Relaxed structures: Fm-3m Au(111) on C2/c Bi2Se3O10(100)

17 cells of Au(111) on 2 of Bi2Se3O10(100), with [2-31] along [010]; the film is strained by +0.0% and −4.3% in the plane and +2.8% along its normal. The learned potential PET-MAD placed the film on the substrate, for up to three pairs of terminations. DFT then relaxed up to 6 Å on each side of the interface, with the rest of the substrate held and the rest of the film rigid, and the same atoms of each slab alone.

The interface (Au85Bi24O120Se36), relaxed in r2SCAN+rVV10:
265
Lattice="7.4169 0 0 0 16.0572 0 0 0 50.4" pbc="T T F"
O 2.731 4.581 7.64
O 2.731 12.61 7.64
O 4.825 6.294 8.164
O 4.825 14.323 8.164
Se 4.048 4.921 8.497
Se 4.048 12.95 8.497
O 5.055 3.587 8.712
O 5.055 11.616 8.712
O 6.053 1.399 9.929
O 6.053 9.428 9.929
Se 0.421 3.93 10.052
Se 6.616 7.856 10.093
Se 0.421 11.959 10.052
Se 6.616 15.885 10.093
O 3.583 4.991 10.176
O 3.583 13.019 10.176
O 0.79 5.569 10.308
O 0.79 13.597 10.308
Bi 4.644 2.897 10.893
O 1.562 3.025 10.933
Bi 4.644 10.926 10.893
O 1.562 11.053 10.933
Bi 2.533 6.809 10.995
Bi 2.533 14.838 10.995
O 5.446 7.113 11.105
O 5.446 15.141 11.105
O 0.48 0.028 11.298
O 6.557 3.883 11.267
O 0.48 8.057 11.298
O 6.557 11.911 11.267
O 2.877 0.779 12.561
O 2.877 8.808 12.561
O 4.517 4.747 12.74
O 4.517 12.776 12.74
O 5.398 1.629 12.809
O 2.052 5.735 12.784
O 5.398 9.657 12.809
O 2.052 13.764 12.784
Bi 0.954 1.98 12.88
Bi 6.289 6.097 12.946
Bi 0.954 10.009 12.88
Bi 6.289 14.125 12.946
O 2.705 3.248 13.561
O 2.705 11.277 13.561
Se 4.204 0.907 13.749
O 4.59 7.267 13.749
Se 4.204 8.935 13.749
O 4.59 15.296 13.749
Se 3.153 4.854 13.798
Se 3.153 12.882 13.798
O 0.087 3.872 14.218
O 7.329 7.886 14.218
O 0.087 11.901 14.218
O 7.329 15.915 14.218
O 1.726 1.313 15.332
O 5.691 5.327 15.332
O 1.726 9.341 15.332
O 5.691 13.355 15.332
Se 6.581 3.958 15.59
Se 0.836 7.972 15.59
Se 6.581 11.986 15.59
Se 0.836 16 15.59
O 5.691 2.588 15.849
O 1.726 6.603 15.849
O 5.691 10.617 15.849
O 1.726 14.631 15.849
O 7.329 0.029 16.963
O 0.087 4.043 16.963
O 7.329 8.057 16.963
O 0.087 12.072 16.963
O 4.645 0.603 17.436
Se 3.155 2.959 17.379
O 2.772 4.617 17.436
Se 4.262 6.973 17.379
O 4.645 8.632 17.436
Se 3.155 10.987 17.379
O 2.772 12.646 17.436
Se 4.262 15.002 17.379
Bi 6.337 1.843 18.244
Bi 1.079 5.857 18.244
Bi 6.337 9.871 18.244
Bi 1.079 13.885 18.244
O 1.956 2.198 18.34
O 5.461 6.212 18.34
O 1.956 10.227 18.34
O 5.461 14.241 18.34
O 4.435 3.033 18.593
O 2.982 7.047 18.593
O 4.435 11.062 18.593
O 2.982 15.076 18.593
O 6.691 3.907 19.855
O 0.726 7.921 19.855
O 6.691 11.935 19.855
O 0.726 15.95 19.855
O 5.665 0.728 20.109
O 1.752 4.742 20.109
O 5.665 8.756 20.109
O 1.752 12.771 20.109
Bi 2.629 1.083 20.204
Bi 4.788 5.097 20.204
Bi 2.629 9.112 20.204
Bi 4.788 13.126 20.204
O 0.937 2.323 21.013
O 6.48 6.337 21.013
O 0.937 10.351 21.013
O 6.48 14.366 21.013
Se 0.554 3.981 21.069
Se 6.863 7.996 21.069
Se 0.554 12.01 21.069
Se 6.863 16.024 21.069
O 3.621 2.897 21.485
O 3.796 6.911 21.485
O 3.621 10.925 21.485
O 3.796 14.94 21.485
O 1.982 0.337 22.599
O 5.434 4.352 22.599
O 1.982 8.366 22.599
O 5.434 12.38 22.599
Se 4.545 2.982 22.858
Se 2.872 6.997 22.858
Se 4.545 11.011 22.858
Se 2.872 15.025 22.858
O 5.434 1.613 23.117
O 1.982 5.627 23.117
O 5.434 9.642 23.117
O 1.982 13.656 23.117
O 3.621 3.068 24.23
O 3.796 7.082 24.23
O 3.621 11.097 24.23
O 3.796 15.111 24.23
Se 0.553 2.117 24.64
Se 0.544 10.146 24.625
Se 6.942 6.066 24.674
O 6.535 7.723 24.668
Se 6.933 14.102 24.689
O 6.536 15.759 24.689
O 1.005 11.741 24.932
O 1.005 3.716 24.956
Bi 4.832 0.856 25.516
Bi 4.834 8.87 25.501
O 1.619 1.183 25.632
O 6.562 2.251 25.635
Bi 2.772 4.951 25.586
O 5.723 5.346 25.598
O 1.614 9.215 25.625
O 6.562 10.276 25.626
Bi 2.757 12.991 25.577
O 5.717 13.392 25.623
O 0.828 6.186 25.89
O 0.828 14.207 25.898
O 4.57 3.088 27.146
O 3.239 6.916 27.152
O 4.569 11.14 27.165
O 3.269 14.958 27.173
O 5.679 7.825 27.334
Bi 1.216 8.155 27.433
O 5.699 15.924 27.377
Bi 1.21 0.148 27.47
Bi 6.463 4.105 27.451
Bi 6.488 12.137 27.474
O 2.201 3.982 27.565
O 2.167 11.983 27.569
O 0.176 2.043 28.046
O 2.955 1.402 28.124
O 2.95 9.422 28.08
O 0.036 9.977 28.084
Se 3.323 3.044 28.432
Se 4.511 7.11 28.371
Se 3.312 11.055 28.415
Se 4.535 15.159 28.385
O 5.062 5.533 28.527
O 5.116 13.593 28.53
O 6.156 3.262 29.718
O 6.175 11.419 29.716
Se 7.406 2.16 29.761
Se 7.136 10.052 29.779
O 7.081 0.626 30.189
O 6.359 8.689 30.178
O 1.386 2.807 30.295
O 1.183 10.293 30.444
Au 4.351 0.337 32.846
Au 2.616 5.069 32.848
Au 5.227 6.009 32.837
Au 3.919 13.572 32.813
Au 2.189 2.223 32.923
Au 4.789 3.182 32.858
Au 7.401 4.14 32.916
Au 0.44 6.939 32.883
Au 3.055 7.888 32.853
Au 5.657 8.841 32.927
Au 3.503 10.744 32.895
Au 6.105 11.697 32.897
Au 1.308 12.644 32.89
Au 6.532 14.511 32.872
Au 1.741 15.45 32.865
Au 6.961 1.293 32.976
Au 0.886 9.777 33.014
Au 4.885 14.875 35.349
Au 2.7 0.698 35.364
Au 5.307 1.651 35.369
Au 0.519 2.594 35.374
Au 3.137 3.544 35.357
Au 5.75 4.486 35.363
Au 0.963 5.421 35.373
Au 3.581 6.368 35.361
Au 6.194 7.308 35.356
Au 1.4 8.244 35.377
Au 4.008 9.203 35.364
Au 6.624 10.154 35.37
Au 1.838 11.106 35.38
Au 4.448 12.054 35.363
Au 7.069 12.986 35.367
Au 2.276 13.93 35.368
Au 0.088 15.805 35.369
Au 5.858 0.118 37.793
Au 1.059 1.062 37.793
Au 3.677 2.007 37.793
Au 6.294 2.951 37.793
Au 1.495 3.896 37.793
Au 4.113 4.84 37.793
Au 6.731 5.785 37.793
Au 1.931 6.729 37.793
Au 4.549 7.674 37.793
Au 7.167 8.619 37.793
Au 2.368 9.563 37.793
Au 4.985 10.508 37.793
Au 0.186 11.452 37.793
Au 2.804 12.397 37.793
Au 5.422 13.341 37.793
Au 0.623 14.286 37.793
Au 3.24 15.23 37.793
Au 4.257 0.433 40.238
Au 6.874 1.377 40.238
Au 2.075 2.322 40.238
Au 4.693 3.266 40.238
Au 7.311 4.211 40.238
Au 2.511 5.155 40.238
Au 5.129 6.1 40.238
Au 0.33 7.044 40.238
Au 2.948 7.989 40.238
Au 5.566 8.934 40.238
Au 0.766 9.878 40.238
Au 3.384 10.823 40.238
Au 6.002 11.767 40.238
Au 1.203 12.712 40.238
Au 3.82 13.656 40.238
Au 6.438 14.601 40.238
Au 1.639 15.545 40.238
Au 2.653 0.756 42.749
Au 5.271 1.7 42.749
Au 0.472 2.645 42.749
Au 3.09 3.589 42.749
Au 5.707 4.534 42.749
Au 0.908 5.479 42.749
Au 3.526 6.423 42.749
Au 6.144 7.368 42.749
Au 1.344 8.312 42.749
Au 3.962 9.257 42.749
Au 6.58 10.201 42.749
Au 1.781 11.146 42.749
Au 4.398 12.09 42.749
Au 7.016 13.035 42.749
Au 2.217 13.979 42.749
Au 4.835 14.924 42.749
Au 0.036 15.868 42.749

The strained slab of Fm-3m Au(111) alone (Au85), relaxed in r2SCAN+rVV10:
85
Lattice="7.4169 0 0 0 16.0572 0 0 0 23.04" pbc="T T F"
Au 4.347 0.354 6.605
Au 6.965 1.299 6.609
Au 2.166 2.244 6.607
Au 4.784 3.188 6.606
Au 7.401 4.133 6.608
Au 2.603 5.077 6.606
Au 5.221 6.022 6.606
Au 0.422 6.967 6.605
Au 3.04 7.911 6.606
Au 5.658 8.856 6.605
Au 0.859 9.8 6.605
Au 3.476 10.744 6.606
Au 6.094 11.689 6.604
Au 1.294 12.633 6.605
Au 3.912 13.578 6.605
Au 6.529 14.522 6.605
Au 1.73 15.467 6.607
Au 2.726 0.711 9.094
Au 5.343 1.656 9.094
Au 0.544 2.6 9.094
Au 3.161 3.546 9.094
Au 5.778 4.49 9.093
Au 0.979 5.435 9.093
Au 3.597 6.379 9.094
Au 6.214 7.324 9.093
Au 1.415 8.268 9.093
Au 4.033 9.213 9.093
Au 6.65 10.157 9.093
Au 1.851 11.101 9.093
Au 4.47 12.046 9.093
Au 7.087 12.99 9.093
Au 2.289 13.935 9.094
Au 4.907 14.88 9.093
Au 0.108 15.823 9.093
Au 5.91 0.113 11.525
Au 1.111 1.058 11.525
Au 3.728 2.002 11.525
Au 6.346 2.947 11.525
Au 1.547 3.891 11.525
Au 4.165 4.836 11.525
Au 6.782 5.781 11.525
Au 1.983 6.725 11.525
Au 4.601 7.67 11.525
Au 7.218 8.614 11.525
Au 2.419 9.559 11.525
Au 5.037 10.503 11.525
Au 0.238 11.448 11.525
Au 2.856 12.392 11.525
Au 5.473 13.337 11.525
Au 0.674 14.281 11.525
Au 3.292 15.226 11.525
Au 4.308 0.428 13.97
Au 6.926 1.373 13.97
Au 2.127 2.317 13.97
Au 4.745 3.262 13.97
Au 7.362 4.206 13.97
Au 2.563 5.151 13.97
Au 5.181 6.096 13.97
Au 0.382 7.04 13.97
Au 2.999 7.985 13.97
Au 5.617 8.929 13.97
Au 0.818 9.874 13.97
Au 3.436 10.818 13.97
Au 6.053 11.763 13.97
Au 1.254 12.707 13.97
Au 3.872 13.652 13.97
Au 6.49 14.596 13.97
Au 1.691 15.541 13.97
Au 2.705 0.751 16.481
Au 5.323 1.696 16.481
Au 0.523 2.641 16.481
Au 3.141 3.585 16.481
Au 5.759 4.53 16.481
Au 0.96 5.474 16.481
Au 3.578 6.419 16.481
Au 6.195 7.363 16.481
Au 1.396 8.308 16.481
Au 4.014 9.252 16.481
Au 6.631 10.197 16.481
Au 1.832 11.141 16.481
Au 4.45 12.086 16.481
Au 7.068 13.03 16.481
Au 2.269 13.975 16.481
Au 4.886 14.92 16.481
Au 0.087 15.864 16.481
